Relaxed point defects in Zr8N7 (C2/m)

Each is one defect in a periodic cell, named by the atoms that it adds and removes. Nearby atoms may have rearranged, and its site needn't be the most stable one. Unless it was free, the lattice is the bulk crystal's, which may come from another functional.

One interstitial Cl atom (ClN35Zr40), relaxed in r2SCAN with the lattice free:
76
Lattice="7.5358 3.2588 -5.3259 -9.384 -0.0026 -5.3211 -5.6387 9.7776 0.0047" pbc="T T T"
N -1.87 3.237 -10.598
Zr -3.877 3.036 -9.411
Zr -0.722 4.835 -9.411
Zr -3.888 6.624 -9.412
Zr -3.778 9.757 -9.268
Zr -6.569 11.424 -9.252
Zr -6.574 8.06 -9.232
N -5.633 3.207 -7.957
N -0.013 3.224 -7.951
Cl -2.812 4.841 -7.961
N -2.816 8.091 -7.961
N -5.636 6.473 -7.939
N 0.003 6.466 -7.943
N -8.464 8.095 -7.928
N -5.634 9.721 -7.939
N -2.814 11.342 -7.949
N -8.459 11.385 -7.948
Zr 3.793 3.221 -6.675
Zr -4.719 11.31 -6.657
Zr -4.715 1.643 -6.641
Zr -7.511 3.221 -6.646
Zr 0.91 4.873 -6.648
Zr -7.525 6.493 -6.632
Zr -10.363 8.064 -6.644
Zr -4.712 8.117 -6.634
Zr 0.934 8.068 -6.648
Zr -7.463 9.725 -6.65
Zr -1.886 9.767 -6.606
Zr -1.784 3.042 -6.476
Zr -4.89 4.801 -6.52
Zr -1.757 6.612 -6.504
N -6.532 1.574 -5.329
N -9.421 3.206 -5.279
N -3.755 3.228 -5.295
N 4.708 4.845 -5.291
N -0.954 4.852 -5.285
N -9.414 6.461 -5.277
N 1.87 6.473 -5.282
N -12.215 8.103 -5.279
N -6.59 8.092 -5.275
N 4.664 8.153 -5.332
N -3.77 9.717 -5.282
N -0.975 11.313 -5.326
N -6.65 4.85 -5.241
N -0.923 8.149 -5.243
N -6.554 11.299 -5.233
Zr -5.658 9.739 -3.967
Zr -2.813 1.618 -3.919
Zr -5.607 3.217 -3.929
Zr -0.056 3.216 -3.931
Zr -8.471 4.834 -3.947
Zr -2.826 4.823 -3.939
Zr 2.836 4.882 -3.923
Zr -5.712 6.484 -3.882
Zr 0.011 6.466 -3.945
Zr -8.45 8.051 -3.912
Zr -2.817 8.144 -3.885
Zr -11.316 9.711 -3.895
Zr -0.055 9.707 -3.903
Zr -2.828 11.311 -3.918
N -4.715 1.583 -2.622
N 0.916 1.575 -2.603
N -1.898 3.222 -2.618
N -4.708 4.845 -2.618
N 0.913 4.845 -2.602
N -7.555 6.462 -2.616
N -1.883 6.475 -2.621
N -4.721 8.111 -2.636
N -7.523 9.727 -2.623
N -1.892 9.736 -2.623
Zr -0.955 1.564 -1.278
Zr -3.81 3.203 -1.303
Zr -0.957 4.871 -1.31
Zr -3.73 6.466 -1.321
Zr -6.608 8.132 -1.338
Zr -3.771 9.692 -1.311
